Relaxed structures from a DFT study of F on C's site at the C core of the basal 30° Shockley partial in SiC (P63mc)

They can include metastable forms and reference structures, such as a clean host or a free molecule. Learned potentials proposed many of the starting structures, and made any amorphous part.

The defect in the dipole's cell (C447FSi448, net moment 1 μB), relaxed in r2SCAN:
896
Lattice="19.1785 -20.1684 -0.681 18.2296 20.1684 0.7312 0 0 12.3107" pbc="T T T"
Si 11.755 0.034 0.017
C 19.057 -2.836 0.145
Si 20.821 -2.2 0.123
C 15.378 -0.343 0.055
C 17.266 -17.958 0.195
Si 20.826 -17.329 0.202
C 20.901 -5.354 0.235
Si 19.11 -4.731 0.219
C 13.739 -2.868 0.245
C 24.435 -2.8 0.179
Si 15.49 -2.228 0.17
Si 26.211 -2.137 0.193
C 15.549 -15.436 0.285
C 20.88 -15.439 0.254
Si 19.107 -14.808 0.262
C 19.138 -12.913 0.29
C 24.491 -12.913 0.318
Si 15.583 -12.289 0.321
Si 20.921 -12.287 0.292
C 15.593 -10.406 0.319
C 20.932 -10.396 0.301
Si 17.37 -9.773 0.298
Si 22.713 -9.759 0.323
C 12.038 -7.891 0.347
C 17.365 -7.881 0.277
C 22.708 -7.859 0.315
Si 15.586 -7.264 0.29
Si 20.921 -7.244 0.279
C 15.568 -5.38 0.258
Si 13.787 -4.759 0.294
Si 24.476 -4.696 0.274
Si 10.393 -2.22 0.331
C 13.804 -12.905 0.361
C 10.258 -10.388 0.422
C 26.286 -10.401 0.385
Si 12.038 -9.773 0.369
Si 10.262 -7.274 0.408
Si 26.287 -7.211 0.391
C 10.27 -5.398 0.41
C 26.283 -5.299 0.357
Si 28.071 -9.769 0.452
C 28.068 -7.857 0.477
Si 8.521 -4.737 0.504
Si 29.897 -4.701 0.543
C 31.675 -5.354 0.598
C 8.569 -2.82 0.566
C 29.942 -2.803 0.604
C 3.23 -2.839 0.676
Si 5.01 -2.212 0.666
Si 31.755 -2.194 0.692
C 5.081 -0.315 0.767
C 31.879 -0.299 0.839
Si 3.323 0.319 0.785
Si 35.419 0.32 0.843
Si 30.142 0.343 0.91
Si 8.489 0.372 0.904
C 3.417 2.209 0.884
C 8.762 2.198 1.026
C 30.2 2.242 1.024
Si 6.992 2.845 0.963
Si 33.736 2.844 0.963
C 7.061 4.721 1.01
Si 5.282 5.36 0.974
Si 7.106 7.865 1.044
Si 28.478 2.972 1.139
Si 10.688 5.285 1.126
Si 32.014 5.374 1.067
C 10.685 7.203 1.127
C 12.476 4.638 1.242
C 28.488 4.828 1.16
Si 26.708 5.423 1.237
C 26.708 7.301 1.228
Si 12.468 7.843 1.203
Si 28.487 7.907 1.168
C 12.464 9.746 1.215
Si 24.929 10.408 1.225
C 24.934 12.292 1.221
Si 12.474 12.919 1.249
C 24.998 2.254 1.311
Si 12.484 2.715 1.332
C 23.181 4.755 1.317
Si 16.071 5.339 1.319
Si 21.403 5.373 1.337
C 16.05 7.237 1.279
C 21.384 7.266 1.306
Si 17.826 7.871 1.3
Si 23.154 7.9 1.281
C 17.818 9.762 1.291
C 23.152 9.782 1.264
Si 14.248 10.383 1.261
Si 19.597 10.398 1.291
C 14.254 12.285 1.283
C 19.605 12.293 1.301
Si 17.829 12.913 1.31
Si 23.164 12.917 1.27
C 17.856 14.803 1.343
C 23.184 14.802 1.304
Si 16.083 15.436 1.342
Si 21.417 15.436 1.343
Si 25.074 0.353 1.432
C 14.322 2.169 1.407
C 19.703 2.214 1.419
Si 17.912 2.831 1.416
Si 23.222 2.866 1.366
C 17.861 4.721 1.35
C 16.134 17.332 1.405
Si 17.924 17.963 1.424
C 23.344 -0.297 1.519
F 9.986 0.001 1.532
Si 19.804 0.319 1.521
C 18.001 19.859 1.504
C 18.055 -0.326 1.555
Si 14.442 0.279 1.574
C 19.924 -17.957 1.728
Si 18.16 -17.328 1.743
C 16.398 -2.852 1.711
C 21.734 -2.823 1.685
Si 18.153 -2.214 1.669
Si 23.504 -2.181 1.682
C 12.681 -0.383 1.681
C 18.21 -15.439 1.795
Si 16.442 -14.806 1.824
Si 21.778 -14.805 1.804
C 21.811 -12.909 1.831
Si 18.249 -12.29 1.833
C 18.26 -10.403 1.836
Si 20.039 -9.767 1.836
C 14.7 -7.886 1.839
C 20.034 -7.872 1.82
Si 18.251 -7.255 1.809
C 18.231 -5.368 1.77
C 23.585 -5.334 1.815
Si 16.447 -4.744 1.779
Si 21.786 -4.718 1.768
C 27.209 -2.721 1.813
Si 12.858 -2.252 1.81
C 16.469 -12.914 1.852
Si 12.923 -12.276 1.91
Si 23.599 -12.285 1.855
C 12.929 -10.398 1.9
C 23.608 -10.391 1.87
Si 14.705 -9.774 1.861
Si 25.393 -9.757 1.915
C 25.389 -7.846 1.919
Si 12.921 -7.27 1.874
Si 23.6 -7.229 1.859
C 12.909 -5.387 1.855
Si 11.134 -4.756 1.937
Si 27.194 -4.655 1.902
Si 9.366 -9.768 1.968
C 9.367 -7.89 1.952
Si 7.598 -7.259 2.015
Si 28.968 -7.226 2.034
C 7.612 -5.374 2.039
C 11.106 -2.851 1.956
C 28.978 -5.32 2.051
Si 5.845 -4.741 2.111
Si 7.653 -2.228 2.147
Si 29.053 -2.16 2.144
Si 32.583 -4.725 2.161
C 5.877 -2.85 2.178
C 32.634 -2.827 2.23
Si 2.351 -2.206 2.226
Si 34.433 -2.203 2.271
C 2.419 -0.309 2.306
C 7.643 -0.338 2.347
Si 0.663 0.32 2.324
Si 27.636 0.551 2.345
C 34.52 -0.307 2.371
Si 5.921 0.312 2.354
Si 32.761 0.328 2.405
Si 4.313 2.84 2.449
C 29.274 -0.294 2.455
C 6.081 2.201 2.47
C 32.842 2.218 2.497
C 4.376 4.729 2.497
Si 9.759 2.748 2.647
Si 31.09 2.861 2.565
C 9.779 4.656 2.64
C 31.122 4.749 2.612
Si 7.988 5.322 2.572
C 8.002 7.229 2.59
C 27.619 2.37 2.702
Si 29.368 5.419 2.691
C 29.375 7.296 2.699
Si 9.79 7.848 2.656
C 9.787 9.753 2.68
Si 11.57 10.388 2.745
Si 25.85 2.92 2.821
C 25.826 4.793 2.794
Si 13.383 5.304 2.785
Si 24.053 5.4 2.84
C 13.369 7.213 2.753
C 18.72 7.253 2.845
C 24.043 7.285 2.817
Si 15.149 7.855 2.805
Si 20.493 7.885 2.842
Si 25.817 7.908 2.773
C 15.142 9.751 2.805
C 20.487 9.772 2.828
C 25.817 9.783 2.755
Si 16.924 10.389 2.828
Si 22.263 10.407 2.807
C 11.571 12.297 2.772
C 16.933 12.288 2.844
C 22.271 12.296 2.81
Si 15.154 12.911 2.831
Si 20.498 12.916 2.84
C 11.585 2.12 2.894
C 22.356 2.231 2.923
Si 15.228 2.811 2.933
Si 20.575 2.847 2.944
C 15.184 4.702 2.857
C 20.525 4.736 2.887
Si 18.742 5.358 2.882
C 15.18 14.805 2.865
C 20.521 14.804 2.874
Si 18.752 15.436 2.892
C 26.055 -0.246 2.986
Si 22.447 0.336 3.037
C 17.033 2.201 2.963
C 18.798 17.33 2.953
C 15.41 -0.343 3.107
C 20.702 -0.312 3.08
Si 17.151 0.305 3.071
C 19.056 -2.836 3.223
Si 15.508 -2.229 3.243
Si 20.819 -2.2 3.202
C 17.265 -17.957 3.273
Si 20.82 -17.327 3.282
C 20.877 -15.437 3.333
Si 19.105 -14.807 3.34
C 15.575 -5.385 3.334
C 20.901 -5.354 3.314
Si 19.11 -4.731 3.297
C 13.77 -2.885 3.323
C 24.451 -2.787 3.256
Si 26.238 -2.117 3.277
Si 11.774 0.236 3.273
C 15.549 -15.435 3.362
C 13.805 -12.905 3.438
C 19.136 -12.912 3.368
C 24.494 -12.917 3.395
Si 15.584 -12.29 3.398
Si 20.92 -12.286 3.371
C 15.594 -10.407 3.395
C 20.931 -10.396 3.379
Si 12.038 -9.776 3.445
Si 17.371 -9.775 3.375
Si 22.713 -9.76 3.402
C 12.037 -7.895 3.424
C 17.368 -7.883 3.354
C 22.708 -7.861 3.394
Si 15.589 -7.267 3.367
Si 20.921 -7.244 3.358
C 26.286 -5.299 3.433
Si 13.798 -4.77 3.372
Si 24.482 -4.689 3.351
C 10.257 -10.388 3.499
C 26.287 -10.4 3.464
Si 28.071 -9.768 3.529
Si 10.257 -7.285 3.477
Si 26.287 -7.211 3.468
C 10.254 -5.415 3.481
C 28.069 -7.856 3.554
Si 8.485 -4.778 3.585
Si 29.896 -4.702 3.626
Si 10.239 -2.312 3.59
C 31.675 -5.354 3.676
C 8.479 -2.902 3.657
C 29.938 -2.805 3.694
Si 4.992 -2.215 3.741
C 3.218 -2.843 3.75
Si 31.75 -2.189 3.777
C 5.026 -0.32 3.854
C 31.86 -0.295 3.936
Si 3.293 0.319 3.869
Si 8.56 0.27 3.915
Si 35.42 0.32 3.921
Si 30.102 0.351 4.006
C 3.406 2.21 3.966
Si 7.014 2.814 4.042
Si 33.735 2.845 4.04
C 8.791 2.146 4.109
C 30.203 2.24 4.108
C 7.07 4.704 4.086
Si 5.288 5.352 4.051
Si 32.015 5.373 4.145
Si 7.107 7.865 4.123
C 10.201 -0.504 4.185
Si 28.473 2.928 4.226
C 28.484 4.804 4.241
Si 10.695 5.298 4.204
C 10.687 7.211 4.204
Si 28.486 7.908 4.246
C 12.496 4.68 4.323
Si 26.71 5.417 4.315
C 26.708 7.297 4.306
Si 12.472 7.845 4.28
C 12.465 9.747 4.292
C 23.151 9.782 4.341
Si 14.249 10.384 4.338
Si 24.929 10.407 4.3
C 24.935 12.293 4.294
Si 12.474 12.919 4.326
Si 23.163 12.915 4.345
C 24.997 2.263 4.385
Si 12.53 2.786 4.409
Si 23.223 2.867 4.441
C 17.861 4.722 4.428
C 23.18 4.755 4.394
Si 16.071 5.341 4.395
Si 21.402 5.374 4.414
C 16.049 7.239 4.356
C 21.383 7.266 4.383
Si 17.825 7.872 4.378
Si 23.153 7.9 4.358
C 17.818 9.762 4.369
Si 19.597 10.398 4.369
C 14.255 12.286 4.36
C 19.606 12.293 4.379
Si 17.829 12.913 4.388
C 17.856 14.803 4.421
C 23.18 14.798 4.378
Si 16.084 15.436 4.42
Si 21.413 15.433 4.419
Si 25.113 0.371 4.493
C 14.354 2.183 4.48
C 19.704 2.215 4.497
Si 17.914 2.832 4.492
C 16.134 17.331 4.482
Si 17.923 17.963 4.503
C 18.053 -0.323 4.636
C 23.364 -0.288 4.58
Si 14.54 0.288 4.633
Si 19.803 0.319 4.601
C 18.001 19.859 4.584
Si 18.156 -2.212 4.749
C 12.85 -0.379 4.713
C 19.923 -17.958 4.808
Si 18.159 -17.329 4.823
C 18.232 -5.368 4.848
Si 21.788 -4.716 4.845
C 16.402 -2.851 4.792
C 21.738 -2.82 4.76
Si 23.509 -2.173 4.755
C 18.209 -15.439 4.874
Si 16.441 -14.806 4.902
Si 21.781 -14.807 4.881
C 16.468 -12.914 4.93
C 21.813 -12.911 4.908
Si 18.248 -12.29 4.912
Si 23.602 -12.29 4.933
C 18.26 -10.403 4.914
C 23.609 -10.394 4.948
Si 14.709 -9.781 4.939
Si 20.039 -9.768 4.914
C 14.711 -7.899 4.916
C 20.034 -7.873 4.898
Si 18.251 -7.256 4.888
Si 23.6 -7.229 4.935
C 12.936 -5.429 4.93
C 23.587 -5.334 4.889
Si 16.448 -4.744 4.857
C 27.2 -2.731 4.895
Si 12.887 -2.272 4.858
Si 12.923 -12.276 4.986
C 12.93 -10.4 4.977
Si 9.366 -9.771 5.047
Si 25.394 -9.758 4.993
C 9.367 -7.893 5.031
C 25.39 -7.846 4.997
Si 12.935 -7.293 4.951
Si 11.163 -4.843 5.004
Si 27.191 -4.658 4.98
C 11.178 -3.014 5.002
Si 7.593 -7.272 5.098
Si 28.967 -7.228 5.112
C 7.597 -5.398 5.125
C 28.976 -5.324 5.13
Si 5.834 -4.751 5.189
Si 32.585 -4.726 5.239
Si 7.607 -2.245 5.221
Si 29.024 -2.149 5.223
C 5.846 -2.863 5.258
C 32.639 -2.83 5.306
Si 2.35 -2.207 5.308
Si 34.436 -2.203 5.348
C 7.601 -0.355 5.362
C 2.415 -0.311 5.398
C 34.528 -0.308 5.447
Si 0.66 0.319 5.41
Si 5.913 0.308 5.409
C 29.162 -0.263 5.516
Si 32.773 0.329 5.474
C 6.087 2.193 5.545
Si 4.32 2.837 5.524
C 32.846 2.219 5.575
Si 31.094 2.863 5.64
C 4.379 4.725 5.574
Si 7.998 5.313 5.645
Si 9.796 2.737 5.698
C 9.792 4.652 5.71
C 31.124 4.751 5.689
C 8.005 7.224 5.667
Si 9.791 7.849 5.734
C 27.59 2.373 5.775
Si 29.369 5.421 5.76
C 13.372 7.225 5.836
C 29.376 7.297 5.773
Si 25.816 7.907 5.85
C 9.787 9.754 5.758
C 25.816 9.783 5.832
Si 11.571 10.387 5.823
C 10.247 -0.525 5.915
C 11.638 2.147 5.941
Si 25.836 2.93 5.895
C 15.187 4.707 5.939
C 25.82 4.8 5.873
Si 13.392 5.322 5.871
Si 24.049 5.402 5.918
C 18.719 7.253 5.924
C 24.041 7.287 5.895
Si 15.152 7.859 5.885
Si 20.492 7.884 5.92
C 15.144 9.754 5.883
C 20.487 9.771 5.906
Si 16.926 10.391 5.906
Si 22.264 10.406 5.886
C 11.571 12.296 5.85
C 16.934 12.288 5.922
C 22.272 12.295 5.889
Si 15.155 12.911 5.91
Si 20.499 12.916 5.919
C 15.182 14.804 5.943
C 25.948 -0.284 6.042
C 17.038 2.203 6.044
C 22.359 2.231 6.001
Si 15.238 2.817 6.014
Si 20.576 2.847 6.022
C 20.525 4.736 5.965
Si 18.742 5.358 5.961
C 20.522 14.803 5.954
Si 18.752 15.435 5.971
C 18.797 17.33 6.032
Si 22.459 0.336 6.107
Si 27.59 0.554 6.139
C 15.42 -0.338 6.205
C 20.71 -0.311 6.156
Si 11.884 0.254 6.163
Si 17.16 0.308 6.163
C 19.061 -2.836 6.301
C 24.435 -2.799 6.335
Si 15.51 -2.227 6.323
Si 20.823 -2.199 6.279
Si 26.21 -2.136 6.349
C 17.265 -17.958 6.353
Si 20.827 -17.33 6.36
C 15.548 -15.436 6.441
C 20.881 -15.44 6.41
Si 19.108 -14.808 6.418
C 19.138 -12.914 6.446
Si 20.922 -12.288 6.448
C 17.368 -7.884 6.433
Si 15.589 -7.268 6.445
Si 20.922 -7.244 6.435
C 15.575 -5.384 6.413
C 20.903 -5.354 6.391
Si 13.797 -4.769 6.447
Si 19.112 -4.73 6.375
Si 24.476 -4.695 6.43
C 13.766 -2.879 6.398
C 13.804 -12.905 6.516
C 24.499 -12.925 6.473
Si 15.583 -12.291 6.477
C 15.594 -10.408 6.475
C 20.932 -10.398 6.457
C 26.287 -10.403 6.541
Si 12.038 -9.779 6.524
Si 17.371 -9.775 6.454
Si 22.714 -9.761 6.479
C 12.037 -7.9 6.501
C 22.709 -7.86 6.471
Si 26.287 -7.211 6.547
C 26.283 -5.299 6.512
Si 10.267 -2.333 6.479
C 10.257 -10.391 6.577
Si 28.071 -9.77 6.608
C 28.068 -7.857 6.633
Si 10.257 -7.293 6.561
C 10.255 -5.427 6.559
Si 8.489 -4.784 6.653
Si 29.898 -4.701 6.699
C 8.497 -2.906 6.704
C 31.675 -5.354 6.753
C 3.221 -2.842 6.833
C 29.942 -2.803 6.759
Si 4.997 -2.217 6.823
Si 31.755 -2.194 6.847
Si 8.672 0.239 6.796
C 5.058 -0.323 6.938
C 31.88 -0.299 6.995
Si 3.314 0.316 6.954
Si 35.418 0.32 7.003
C 3.416 2.206 7.043
Si 30.142 0.343 7.066
Si 7.046 2.789 7.107
Si 33.735 2.844 7.119
Si 5.298 5.341 7.126
C 8.846 2.112 7.16
C 30.2 2.242 7.18
C 7.086 4.686 7.16
Si 32.014 5.373 7.223
Si 7.109 7.862 7.2
Si 28.478 2.972 7.295
C 28.488 4.828 7.315
Si 10.696 5.295 7.28
C 10.687 7.209 7.282
Si 28.486 7.905 7.324
C 12.497 4.683 7.404
Si 26.708 5.422 7.392
C 16.049 7.24 7.436
C 26.706 7.3 7.383
Si 12.471 7.845 7.361
Si 23.153 7.899 7.437
C 12.465 9.747 7.372
C 17.818 9.762 7.447
C 23.15 9.78 7.42
Si 14.249 10.384 7.416
Si 19.597 10.399 7.447
Si 24.928 10.403 7.38
C 14.255 12.286 7.438
C 24.933 12.286 7.377
Si 12.474 12.919 7.404
Si 23.162 12.912 7.426
C 24.997 2.254 7.467
Si 12.534 2.79 7.484
Si 23.222 2.866 7.522
C 17.861 4.723 7.508
C 23.18 4.754 7.473
Si 16.071 5.342 7.478
Si 21.402 5.373 7.493
C 21.383 7.266 7.461
Si 17.825 7.872 7.457
C 19.607 12.293 7.458
Si 17.83 12.913 7.466
C 17.857 14.803 7.501
C 23.179 14.795 7.461
Si 16.084 15.436 7.498
Si 21.414 15.433 7.499
Si 25.074 0.354 7.588
C 14.349 2.184 7.558
C 19.704 2.215 7.576
Si 17.914 2.833 7.574
C 16.135 17.332 7.562
Si 17.924 17.963 7.583
C 18.061 -0.323 7.717
C 23.344 -0.296 7.675
Si 14.492 0.29 7.709
Si 19.808 0.32 7.681
C 18 19.858 7.669
C 21.734 -2.822 7.842
Si 18.159 -2.212 7.827
Si 23.504 -2.181 7.839
C 12.741 -0.367 7.759
C 19.928 -17.96 7.885
Si 18.163 -17.33 7.9
C 18.233 -5.368 7.925
Si 16.451 -4.745 7.934
Si 21.786 -4.718 7.924
C 16.407 -2.852 7.867
Si 12.858 -2.253 7.919
C 18.212 -15.441 7.951
Si 16.443 -14.807 7.979
Si 21.787 -14.813 7.957
C 16.469 -12.915 8.008
C 21.816 -12.915 7.985
Si 18.25 -12.291 7.989
Si 23.604 -12.292 8.008
C 18.261 -10.404 7.992
C 23.609 -10.395 8.024
Si 14.706 -9.777 8.016
Si 20.039 -9.768 7.992
C 14.703 -7.89 7.993
C 20.034 -7.873 7.976
Si 12.923 -7.28 8.026
Si 18.252 -7.255 7.965
Si 23.6 -7.229 8.014
C 12.913 -5.402 8.003
C 23.586 -5.334 7.971
C 11.114 -2.894 8.048
C 27.209 -2.721 7.969
Si 12.923 -12.277 8.066
C 12.929 -10.401 8.056
Si 9.366 -9.773 8.126
Si 25.394 -9.759 8.07
C 9.366 -7.898 8.111
C 25.389 -7.847 8.075
Si 11.138 -4.787 8.07
Si 27.194 -4.655 8.057
Si 7.595 -7.272 8.176
Si 28.968 -7.226 8.189
C 7.605 -5.396 8.203
C 28.978 -5.32 8.206
Si 5.845 -4.747 8.266
Si 32.583 -4.725 8.317
C 5.88 -2.854 8.332
Si 7.664 -2.252 8.284
Si 29.053 -2.16 8.299
C 32.634 -2.828 8.386
Si 2.357 -2.207 8.388
Si 34.432 -2.203 8.427
C 7.79 -0.361 8.39
C 2.431 -0.312 8.479
C 34.518 -0.308 8.528
Si 0.671 0.318 8.489
Si 6.018 0.296 8.459
Si 27.635 0.55 8.5
C 29.274 -0.294 8.61
Si 32.76 0.328 8.561
C 6.119 2.182 8.615
Si 4.339 2.825 8.596
C 4.389 4.716 8.65
C 32.842 2.218 8.653
Si 31.09 2.86 8.721
Si 7.999 5.309 8.721
C 8.005 7.221 8.744
Si 9.79 2.726 8.771
C 9.789 4.643 8.785
C 31.122 4.749 8.768
Si 29.368 5.419 8.847
Si 9.791 7.846 8.812
C 9.787 9.752 8.837
C 27.619 2.37 8.858
C 25.826 4.793 8.949
C 13.369 7.217 8.918
C 29.375 7.296 8.855
Si 25.816 7.907 8.929
C 25.815 9.782 8.912
Si 11.57 10.387 8.901
C 11.571 12.296 8.928
C 11.624 2.141 9.01
Si 25.85 2.919 8.976
C 15.183 4.703 9.019
C 20.525 4.736 9.044
Si 13.384 5.31 8.958
Si 18.741 5.358 9.04
Si 24.052 5.399 8.996
C 18.719 7.253 9.002
C 24.042 7.285 8.973
Si 15.15 7.857 8.965
Si 20.492 7.884 8.998
C 15.143 9.752 8.961
C 20.487 9.771 8.984
Si 16.925 10.39 8.984
Si 22.264 10.406 8.965
C 16.933 12.288 8.999
C 22.273 12.296 8.97
Si 15.154 12.911 8.987
Si 20.499 12.916 8.998
C 15.18 14.804 9.021
C 20.524 14.804 9.034
C 26.055 -0.247 9.141
C 17.031 2.201 9.123
C 22.355 2.231 9.08
Si 15.227 2.813 9.098
Si 20.574 2.847 9.101
Si 18.755 15.436 9.05
C 18.802 17.331 9.112
C 20.701 -0.312 9.239
Si 17.148 0.306 9.233
Si 22.447 0.336 9.195
C 15.402 -0.34 9.268
Si 11.847 0.263 9.268
C 17.266 -17.958 9.429
Si 20.833 -17.334 9.435
C 13.765 -2.886 9.448
C 19.056 -2.836 9.382
C 24.451 -2.787 9.412
Si 15.504 -2.229 9.39
Si 20.819 -2.199 9.359
Si 26.238 -2.117 9.432
C 15.549 -15.436 9.518
C 20.884 -15.443 9.486
Si 19.11 -14.81 9.494
C 19.139 -12.915 9.523
Si 20.923 -12.289 9.525
C 20.932 -10.398 9.534
Si 17.371 -9.775 9.53
C 17.367 -7.883 9.509
C 22.708 -7.861 9.548
Si 15.589 -7.267 9.522
Si 20.921 -7.244 9.513
C 15.574 -5.385 9.487
C 20.901 -5.354 9.47
Si 13.796 -4.771 9.517
Si 19.11 -4.731 9.454
Si 24.482 -4.689 9.507
C 13.805 -12.905 9.594
C 24.496 -12.922 9.551
Si 15.584 -12.29 9.554
C 15.594 -10.407 9.551
C 26.287 -10.403 9.618
Si 12.038 -9.776 9.601
Si 22.713 -9.761 9.555
C 12.038 -7.895 9.579
Si 10.259 -7.285 9.633
Si 26.287 -7.211 9.623
C 10.258 -5.414 9.63
C 26.286 -5.3 9.588
Si 10.259 -2.336 9.635
C 10.257 -10.388 9.656
Si 28.071 -9.77 9.685
C 28.069 -7.857 9.71
Si 8.489 -4.78 9.737
C 10.256 -0.507 9.664
C 31.674 -5.354 9.832
Si 29.896 -4.702 9.781
C 8.496 -2.905 9.8
C 29.937 -2.805 9.849
C 3.239 -2.837 9.911
Si 5.026 -2.217 9.898
Si 31.749 -2.189 9.932
C 5.129 -0.321 10
Si 3.35 0.314 10.022
Si 8.664 0.279 10.005
C 31.859 -0.295 10.091
Si 35.421 0.32 10.077
C 3.428 2.203 10.116
Si 30.101 0.351 10.161
C 8.821 2.144 10.246
Si 7.037 2.806 10.186
Si 33.736 2.845 10.195
C 7.079 4.696 10.239
Si 5.295 5.345 10.205
C 30.203 2.24 10.264
Si 32.015 5.373 10.3
Si 7.108 7.862 10.277
Si 28.473 2.928 10.382
C 28.484 4.804 10.397
Si 10.69 5.285 10.361
C 10.685 7.203 10.36
Si 12.469 7.842 10.44
Si 28.486 7.908 10.402
C 12.464 9.745 10.449
C 24.997 2.263 10.541
C 12.483 4.654 10.492
C 23.181 4.756 10.55
Si 26.71 5.417 10.47
C 16.049 7.237 10.514
C 21.384 7.267 10.539
C 26.708 7.297 10.461
Si 17.825 7.871 10.535
Si 23.154 7.9 10.514
C 17.818 9.762 10.524
C 23.152 9.782 10.497
Si 14.248 10.383 10.494
Si 19.597 10.398 10.525
Si 24.93 10.408 10.46
C 14.254 12.285 10.516
C 19.606 12.293 10.535
C 24.937 12.293 10.458
Si 12.474 12.919 10.482
Si 17.829 12.913 10.544
Si 23.166 12.917 10.505
C 23.188 14.802 10.541
Si 25.114 0.371 10.648
C 14.332 2.172 10.643
Si 12.5 2.743 10.58
Si 23.223 2.867 10.597
C 17.86 4.721 10.586
Si 16.069 5.339 10.557
Si 21.403 5.374 10.57
C 17.856 14.803 10.578
Si 16.084 15.435 10.575
Si 21.421 15.436 10.578
C 16.136 17.331 10.638
C 23.364 -0.288 10.736
C 19.7 2.214 10.655
Si 17.909 2.831 10.653
Si 17.925 17.963 10.659
C 18.002 19.858 10.741
C 12.788 -0.4 10.826
C 18.042 -0.324 10.797
Si 14.498 0.28 10.794
Si 19.796 0.318 10.76
C 16.389 -2.849 10.947
C 21.738 -2.82 10.917
Si 18.147 -2.213 10.906
Si 23.509 -2.173 10.911
C 19.929 -17.96 10.96
Si 18.163 -17.33 10.976
C 18.212 -15.441 11.028
Si 21.783 -14.81 11.035
Si 18.25 -7.255 11.043
C 18.228 -5.367 11.004
C 23.586 -5.334 11.045
Si 16.443 -4.743 11.012
Si 21.788 -4.716 11
C 27.2 -2.731 11.05
Si 12.885 -2.278 10.975
Si 16.442 -14.807 11.057
C 16.469 -12.914 11.085
C 21.814 -12.912 11.063
Si 12.923 -12.275 11.142
Si 18.249 -12.291 11.066
Si 23.601 -12.287 11.086
C 12.929 -10.397 11.134
C 18.26 -10.403 11.069
C 23.608 -10.392 11.102
Si 14.708 -9.778 11.094
Si 20.038 -9.768 11.069
Si 25.393 -9.758 11.147
C 14.708 -7.894 11.071
C 20.033 -7.872 11.053
Si 12.932 -7.283 11.105
Si 23.6 -7.229 11.09
C 12.93 -5.413 11.082
Si 27.191 -4.658 11.135
C 11.167 -2.973 11.116
Si 9.368 -9.765 11.204
C 9.371 -7.884 11.19
C 25.39 -7.846 11.152
Si 11.156 -4.818 11.152
Si 7.6 -7.26 11.26
Si 28.967 -7.228 11.267
C 7.615 -5.378 11.292
C 28.976 -5.323 11.285
Si 5.852 -4.739 11.35
Si 32.585 -4.727 11.393
C 5.892 -2.844 11.422
Si 7.673 -2.23 11.384
Si 29.024 -2.149 11.378
C 32.639 -2.83 11.461
Si 2.361 -2.206 11.461
Si 34.435 -2.203 11.503
C 2.438 -0.311 11.54
C 7.799 -0.33 11.566
C 34.526 -0.308 11.601
Si 0.673 0.318 11.558
Si 6.005 0.31 11.572
Si 32.772 0.329 11.629
C 29.162 -0.263 11.671
C 6.105 2.197 11.696
C 32.846 2.219 11.73
Si 4.328 2.832 11.675
C 4.383 4.723 11.728
Si 31.094 2.863 11.795
C 31.124 4.751 11.845
Si 7.991 5.316 11.801
C 8.003 7.225 11.823
C 27.59 2.373 11.931
Si 9.755 2.725 11.857
C 9.78 4.642 11.869
Si 29.369 5.421 11.916
C 29.376 7.298 11.929
Si 9.79 7.845 11.889
C 9.786 9.752 11.914
C 25.82 4.8 12.029
Si 13.379 5.301 12.032
C 13.368 7.212 11.993
Si 15.148 7.854 12.041
Si 25.818 7.909 12.006
C 15.142 9.75 12.039
C 25.818 9.785 11.989
Si 11.569 10.387 11.979
Si 22.264 10.407 12.041
C 11.571 12.296 12.006
C 22.272 12.297 12.046
C 11.546 2.027 12.102
Si 25.836 2.93 12.051
C 15.18 4.699 12.096
C 20.526 4.736 12.12
Si 18.743 5.358 12.116
Si 24.05 5.403 12.073
C 18.721 7.253 12.079
C 24.042 7.288 12.05
Si 20.493 7.885 12.076
C 20.487 9.772 12.062
Si 16.924 10.389 12.061
C 16.933 12.287 12.077
Si 15.154 12.91 12.065
Si 20.499 12.917 12.074
C 15.181 14.803 12.098
C 20.524 14.806 12.109
Si 18.755 15.436 12.126
C 25.949 -0.284 12.197
C 17.025 2.199 12.202
C 22.359 2.231 12.156
Si 15.219 2.807 12.176
Si 20.576 2.846 12.177
C 18.804 17.332 12.187
C 20.709 -0.312 12.31
Si 17.134 0.304 12.32
Si 22.458 0.336 12.262
Si 27.59 0.554 12.294
